Relaxed crystal structures

MoO2 (Pnma), relaxed in r2SCAN+U:
{"group": "Pnma", "cell": {"a": 10.404, "b": 8.872, "c": 4.645}, "sites": [["Mo", "4c", 0.092, 0.25, 0.0124], ["Mo", "8d", 0.1373, 0.5741, 0.4937], ["O", "4c", 0.2688, 0.25, 0.1882], ["O", "4c", 0.4416, 0.25, 0.7582], ["O", "8d", 0.0298, 0.0893, 0.2817], ["O", "8d", 0.1944, 0.0769, 0.7874]]}
